Relaxed structures from a DFT study of RhCl(CO) adsorbed on Rh(111) precovered with 6.0 N per nm²

They can include metastable forms and reference structures, such as a clean host or a free molecule. Learned potentials proposed many of the starting structures, and made any amorphous part.

A slab (CClN6ORh65), relaxed in rev-vdW-DF2 with the first 32 atoms held:
74
Lattice="10.7803 0 0 -5.3901 9.336 0 0 0 25" pbc="T T F"
Rh 0 1.556 6
Rh 2.695 1.556 6
Rh 5.39 1.556 6
Rh 8.085 1.556 6
Rh -1.347 3.89 6
Rh 1.347 3.89 6
Rh 4.043 3.89 6
Rh 6.738 3.89 6
Rh -2.695 6.224 6
Rh 0 6.224 6
Rh 2.695 6.224 6
Rh 5.39 6.224 6
Rh -4.043 8.558 6
Rh -1.348 8.558 6
Rh 1.348 8.558 6
Rh 4.043 8.558 6
Rh 1.347 0.778 8.2
Rh 4.043 0.778 8.2
Rh 6.738 0.778 8.2
Rh 9.433 0.778 8.2
Rh 0 3.112 8.2
Rh 2.695 3.112 8.2
Rh 5.39 3.112 8.2
Rh 8.085 3.112 8.2
Rh -1.347 5.446 8.2
Rh 1.347 5.446 8.2
Rh 4.043 5.446 8.2
Rh 6.738 5.446 8.2
Rh -2.695 7.78 8.2
Rh 0 7.78 8.2
Rh 2.695 7.78 8.2
Rh 5.39 7.78 8.2
Rh 5.383 0.01 10.329
Rh 1.364 2.336 10.346
Rh -0.009 4.666 10.343
Rh 8.079 4.674 10.319
Rh 4.037 7.005 10.347
Rh 5.39 9.33 10.349
Rh 2.704 0.004 10.38
Rh 4.033 2.325 10.358
Rh 6.741 2.324 10.431
Rh 9.406 2.333 10.373
Rh 2.698 4.66 10.377
Rh 5.396 4.672 10.375
Rh -1.342 6.996 10.371
Rh 1.347 7.008 10.373
Rh 6.732 7.004 10.374
Rh 2.695 9.334 10.386
Rh 0.003 1.613 12.512
Rh -1.344 3.865 12.577
Rh 1.303 3.933 12.635
Rh 4.076 3.913 12.602
Rh 6.724 3.911 12.594
Rh 0.022 6.209 12.643
Rh 5.413 6.243 12.583
Rh -2.683 6.286 12.621
Rh -1.333 8.498 12.608
Rh -3.981 8.579 12.626
Rh 1.379 8.571 12.579
Rh 8.119 1.54 12.65
Rh 5.385 1.562 12.716
Rh 4.052 8.591 12.662
Rh 2.65 1.602 12.845
Rh 2.684 6.207 12.795
N -2.679 4.677 13.642
N 4.14 7.021 13.729
N 0.027 9.189 13.698
N 4.051 2.489 13.791
N 1.252 5.399 13.829
N 1.167 0.708 13.853
Rh 10.343 0.69 14.902
Cl 8.108 1.417 15.037
C 5.094 8.876 16.369
O 5.226 8.097 17.206

A slab (CClN6ORh65), relaxed in rev-vdW-DF2 with the first 32 atoms held:
74
Lattice="10.7803 0 0 -5.3901 9.336 0 0 0 25" pbc="T T F"
Rh 0 1.556 6
Rh 2.695 1.556 6
Rh 5.39 1.556 6
Rh 8.085 1.556 6
Rh -1.347 3.89 6
Rh 1.347 3.89 6
Rh 4.043 3.89 6
Rh 6.738 3.89 6
Rh -2.695 6.224 6
Rh 0 6.224 6
Rh 2.695 6.224 6
Rh 5.39 6.224 6
Rh -4.043 8.558 6
Rh -1.348 8.558 6
Rh 1.348 8.558 6
Rh 4.043 8.558 6
Rh 1.347 0.778 8.2
Rh 4.043 0.778 8.2
Rh 6.738 0.778 8.2
Rh 9.433 0.778 8.2
Rh 0 3.112 8.2
Rh 2.695 3.112 8.2
Rh 5.39 3.112 8.2
Rh 8.085 3.112 8.2
Rh -1.347 5.446 8.2
Rh 1.347 5.446 8.2
Rh 4.043 5.446 8.2
Rh 6.738 5.446 8.2
Rh -2.695 7.78 8.2
Rh 0 7.78 8.2
Rh 2.695 7.78 8.2
Rh 5.39 7.78 8.2
Rh 0.011 0.01 10.348
Rh 2.693 0.016 10.328
Rh 6.732 2.321 10.341
Rh 1.347 6.997 10.313
Rh 1.349 2.336 10.361
Rh 4.044 2.343 10.4
Rh 9.425 2.346 10.382
Rh -0.001 4.671 10.374
Rh 2.69 4.669 10.38
Rh 5.38 4.66 10.354
Rh 8.076 4.655 10.373
Rh -4.029 6.994 10.361
Rh -1.347 7.009 10.368
Rh 4.042 6.995 10.378
Rh -0.005 9.331 10.363
Rh 2.697 9.323 10.384
Rh -2.673 6.219 12.506
Rh 5.39 1.502 12.593
Rh -0.066 1.576 12.63
Rh 1.299 3.831 12.635
Rh 6.73 3.855 12.613
Rh -1.323 3.97 12.643
Rh -0.031 6.197 12.599
Rh 2.707 6.272 12.6
Rh 5.38 6.326 12.617
Rh -4.045 8.548 12.594
Rh 1.301 8.548 12.596
Rh -1.354 8.556 12.593
Rh 4.081 8.566 12.662
Rh 8.109 1.509 12.754
Rh 2.689 1.569 12.781
Rh 3.976 3.938 12.817
N 6.653 2.239 13.735
N 1.324 6.993 13.665
N -2.701 9.208 13.728
N 9.541 0.72 13.828
N 5.423 4.84 13.802
N 2.553 3.163 13.859
Rh 7.064 5.3 14.756
Cl -1.55 4.37 15.018
C -3.808 6.64 16.064
O -3.905 7.518 16.801

A slab (CClN6ORh65), relaxed in rev-vdW-DF2 with the first 32 atoms held:
74
Lattice="10.7803 0 0 -5.3901 9.336 0 0 0 25" pbc="T T F"
Rh 0 1.556 6
Rh 2.695 1.556 6
Rh 5.39 1.556 6
Rh 8.085 1.556 6
Rh -1.347 3.89 6
Rh 1.347 3.89 6
Rh 4.043 3.89 6
Rh 6.738 3.89 6
Rh -2.695 6.224 6
Rh 0 6.224 6
Rh 2.695 6.224 6
Rh 5.39 6.224 6
Rh -4.043 8.558 6
Rh -1.348 8.558 6
Rh 1.348 8.558 6
Rh 4.043 8.558 6
Rh 1.347 0.778 8.2
Rh 4.043 0.778 8.2
Rh 6.738 0.778 8.2
Rh 9.433 0.778 8.2
Rh 0 3.112 8.2
Rh 2.695 3.112 8.2
Rh 5.39 3.112 8.2
Rh 8.085 3.112 8.2
Rh -1.347 5.446 8.2
Rh 1.347 5.446 8.2
Rh 4.043 5.446 8.2
Rh 6.738 5.446 8.2
Rh -2.695 7.78 8.2
Rh 0 7.78 8.2
Rh 2.695 7.78 8.2
Rh 5.39 7.78 8.2
Rh 5.388 0 10.31
Rh 4.027 2.338 10.346
Rh -0.005 4.662 10.344
Rh 8.072 4.67 10.34
Rh 4.038 7.002 10.335
Rh 2.704 0.011 10.379
Rh 8.087 0.009 10.372
Rh 1.345 2.323 10.374
Rh 6.743 2.334 10.406
Rh 9.417 2.333 10.386
Rh 2.698 4.665 10.377
Rh 5.394 4.677 10.381
Rh -4.045 7.005 10.373
Rh -1.34 6.995 10.364
Rh 1.351 7.005 10.368
Rh -5.384 9.327 10.36
Rh 5.387 1.514 12.573
Rh 8.154 1.535 12.648
Rh -1.318 3.866 12.581
Rh 1.317 3.937 12.639
Rh 4.079 3.925 12.576
Rh 0.039 6.217 12.634
Rh -2.675 6.306 12.598
Rh 5.42 6.268 12.595
Rh -1.337 8.501 12.603
Rh 1.387 8.574 12.56
Rh 4.034 8.601 12.597
Rh 0.017 1.571 12.655
Rh 6.736 3.918 12.654
Rh -3.982 8.614 12.655
Rh 2.701 6.213 12.819
Rh 2.686 1.631 12.886
N -2.622 4.727 13.635
N 4.154 7.101 13.718
N 0.036 9.2 13.682
N 1.262 0.758 13.839
N 1.26 5.402 13.833
N 4.179 2.537 13.851
Rh 5.81 2.591 14.886
Cl 8.014 1.725 15.029
C 5.74 3.805 16.297
O 5.66 4.637 17.088

A slab (CClN6ORh65), relaxed in rev-vdW-DF2 with the first 32 atoms held:
74
Lattice="10.7803 0 0 -5.3901 9.336 0 0 0 25" pbc="T T F"
Rh 0 1.556 6
Rh 2.695 1.556 6
Rh 5.39 1.556 6
Rh 8.085 1.556 6
Rh -1.347 3.89 6
Rh 1.347 3.89 6
Rh 4.043 3.89 6
Rh 6.738 3.89 6
Rh -2.695 6.224 6
Rh 0 6.224 6
Rh 2.695 6.224 6
Rh 5.39 6.224 6
Rh -4.043 8.558 6
Rh -1.348 8.558 6
Rh 1.348 8.558 6
Rh 4.043 8.558 6
Rh 1.347 0.778 8.2
Rh 4.043 0.778 8.2
Rh 6.738 0.778 8.2
Rh 9.433 0.778 8.2
Rh 0 3.112 8.2
Rh 2.695 3.112 8.2
Rh 5.39 3.112 8.2
Rh 8.085 3.112 8.2
Rh -1.347 5.446 8.2
Rh 1.347 5.446 8.2
Rh 4.043 5.446 8.2
Rh 6.738 5.446 8.2
Rh -2.695 7.78 8.2
Rh 0 7.78 8.2
Rh 2.695 7.78 8.2
Rh 5.39 7.78 8.2
Rh 5.382 0.013 10.329
Rh 8.076 0.002 10.35
Rh -2.695 4.674 10.326
Rh 4.039 6.991 10.347
Rh -5.379 9.33 10.338
Rh 2.719 0.01 10.366
Rh 1.348 2.327 10.383
Rh 4.031 2.333 10.363
Rh 6.734 2.333 10.405
Rh 9.429 2.333 10.361
Rh -0.007 4.669 10.351
Rh 2.689 4.663 10.39
Rh 5.395 4.676 10.382
Rh -1.337 6.998 10.375
Rh 1.352 7.003 10.382
Rh 6.741 6.99 10.372
Rh 8.132 1.539 12.515
Rh -1.329 3.85 12.601
Rh 4.072 3.93 12.606
Rh 6.729 3.901 12.595
Rh 1.321 3.951 12.645
Rh 0.056 6.219 12.644
Rh -2.666 6.282 12.618
Rh 5.397 6.264 12.617
Rh -1.322 8.503 12.617
Rh -3.974 8.567 12.553
Rh 1.39 8.592 12.587
Rh 4.013 8.612 12.556
Rh -0.004 1.583 12.656
Rh 5.391 1.572 12.726
Rh 2.635 1.582 12.863
Rh 2.725 6.248 12.917
N -2.677 4.67 13.636
N 0.038 9.205 13.711
N 4.029 2.496 13.776
N 1.137 0.634 13.874
N 1.265 5.407 13.855
N 4.248 7.179 13.854
Rh 5.418 8.488 14.824
Cl -3.68 7.746 16.227
C 4.293 9.042 16.215
O 8.985 0.082 17.042

A slab (CClN6ORh65), relaxed in rev-vdW-DF2 with the first 32 atoms held:
74
Lattice="10.7803 0 0 -5.3901 9.336 0 0 0 25" pbc="T T F"
Rh 0 1.556 6
Rh 2.695 1.556 6
Rh 5.39 1.556 6
Rh 8.085 1.556 6
Rh -1.347 3.89 6
Rh 1.347 3.89 6
Rh 4.043 3.89 6
Rh 6.738 3.89 6
Rh -2.695 6.224 6
Rh 0 6.224 6
Rh 2.695 6.224 6
Rh 5.39 6.224 6
Rh -4.043 8.558 6
Rh -1.348 8.558 6
Rh 1.348 8.558 6
Rh 4.043 8.558 6
Rh 1.347 0.778 8.2
Rh 4.043 0.778 8.2
Rh 6.738 0.778 8.2
Rh 9.433 0.778 8.2
Rh 0 3.112 8.2
Rh 2.695 3.112 8.2
Rh 5.39 3.112 8.2
Rh 8.085 3.112 8.2
Rh -1.347 5.446 8.2
Rh 1.347 5.446 8.2
Rh 4.043 5.446 8.2
Rh 6.738 5.446 8.2
Rh -2.695 7.78 8.2
Rh 0 7.78 8.2
Rh 2.695 7.78 8.2
Rh 5.39 7.78 8.2
Rh 0.012 0.003 10.349
Rh 2.701 0.005 10.316
Rh 6.742 2.333 10.347
Rh 5.387 4.663 10.338
Rh 1.337 6.998 10.333
Rh 5.396 0.005 10.369
Rh 1.355 2.331 10.368
Rh 4.059 2.338 10.386
Rh 9.431 2.329 10.356
Rh 8.069 4.65 10.36
Rh 0.006 4.66 10.392
Rh 2.684 4.665 10.381
Rh -4.034 6.994 10.366
Rh -1.354 7.001 10.377
Rh 4.035 6.993 10.375
Rh 2.7 9.329 10.387
Rh 5.409 1.529 12.596
Rh -0.024 1.59 12.624
Rh 2.702 1.582 12.606
Rh -1.332 3.942 12.628
Rh 3.971 3.926 12.613
Rh -2.666 6.2 12.625
Rh 2.727 6.269 12.568
Rh 5.398 6.315 12.598
Rh -4.023 8.518 12.599
Rh -1.329 8.601 12.598
Rh 1.32 8.562 12.578
Rh 1.37 3.783 12.678
Rh 6.707 3.885 12.699
Rh 4.101 8.574 12.654
Rh 8.127 1.538 12.77
Rh -0.012 6.218 12.776
N 5.266 4.78 13.674
N -2.691 9.334 13.67
N 9.557 0.734 13.814
N 6.663 2.258 13.761
N -1.452 5.399 13.833
N 1.432 7.117 13.806
Rh 1.625 5.591 14.925
Cl 1.288 3.285 15.053
C 2.866 5.983 16.245
O 3.695 6.273 16.99
